Relaxed structures: V(110) on V-ended V2AlC(0001) (211 MAX structure)

The metal film is strained to fit the substrate, and the learned potential PET-MAD placed it. DFT then relaxed the substrate's upper half and the film's two nearest planes, with the rest of the film rigid.

The substrate's slab alone (16 Al, 16 C and 32 V atoms), relaxed in r2SCAN+rVV10:
64
Lattice="0 4.9883 0 -11.5199 0 0 0 0 30.5844" pbc="T T F"
Al -8.639 1.662 5.5
Al -5.759 1.662 5.5
Al -2.879 1.662 5.5
Al 0.001 1.662 5.5
Al -10.079 4.156 5.5
Al -7.199 4.156 5.5
Al -4.319 4.156 5.5
Al -1.439 4.156 5.5
V -10.08 0.832 7.651
V -7.2 0.832 7.651
V -4.32 0.832 7.651
V -1.44 0.832 7.651
V -8.64 3.326 7.651
V -5.76 3.326 7.651
V -2.88 3.326 7.651
V 0 3.326 7.651
C -8.64 0 8.779
C -5.76 0 8.779
C -2.88 0 8.779
C 0 0 8.779
C -10.08 2.494 8.779
C -7.2 2.494 8.779
C -4.32 2.494 8.779
C -1.44 2.494 8.779
V -8.64 1.663 9.905
V -5.76 1.663 9.905
V -2.88 1.663 9.905
V 0 1.663 9.905
V -10.08 4.157 9.905
V -7.2 4.157 9.905
V -4.32 4.157 9.905
V -1.44 4.157 9.905
Al -10.08 0.831 12.056
Al -7.2 0.831 12.056
Al -4.32 0.831 12.056
Al -1.44 0.831 12.056
Al -8.64 3.325 12.056
Al -5.76 3.325 12.056
Al -2.88 3.325 12.056
Al 0 3.325 12.056
V -8.642 1.661 14.214
V -5.762 1.661 14.214
V -2.882 1.661 14.214
V -0.002 1.661 14.214
V -10.082 4.155 14.214
V -7.202 4.155 14.214
V -4.322 4.155 14.214
V -1.442 4.155 14.214
C -10.082 2.492 15.363
C -7.202 2.492 15.363
C -4.322 2.492 15.363
C -1.442 2.492 15.363
C -8.642 4.986 15.363
C -5.762 4.986 15.363
C -2.882 4.986 15.363
C -0.002 4.986 15.363
V -10.082 0.829 16.409
V -7.202 0.829 16.409
V -4.322 0.829 16.409
V -1.442 0.829 16.409
V -8.642 3.323 16.409
V -5.762 3.323 16.409
V -2.882 3.323 16.409
V -0.002 3.323 16.409

The strained film alone (36 V atoms), relaxed in r2SCAN+rVV10:
36
Lattice="0 4.9883 0 -11.5199 0 0 0 0 30.5844" pbc="T T F"
V -8.16 0.146 18.598
V -5.601 0.7 18.598
V -3.041 1.254 18.598
V -0.481 1.808 18.598
V -9.44 2.363 18.598
V -6.881 2.917 18.598
V -4.321 3.471 18.598
V -1.761 4.026 18.598
V -10.721 4.58 18.598
V -1.12 0.424 20.54
V -10.08 0.979 20.54
V -7.52 1.533 20.54
V -4.96 2.087 20.54
V -2.4 2.641 20.54
V -11.36 3.196 20.54
V -8.8 3.75 20.54
V -6.24 4.304 20.54
V -3.68 4.858 20.54
V -8.157 0.149 22.596
V -5.598 0.703 22.596
V -3.038 1.257 22.596
V -0.478 1.812 22.596
V -9.437 2.366 22.596
V -6.877 2.92 22.596
V -4.318 3.474 22.596
V -1.758 4.029 22.596
V -10.717 4.583 22.596
V -1.118 0.426 24.7
V -10.077 0.98 24.7
V -7.518 1.535 24.7
V -4.958 2.089 24.7
V -2.398 2.643 24.7
V -11.357 3.197 24.7
V -8.798 3.752 24.7
V -6.238 4.306 24.7
V -3.678 4.86 24.7
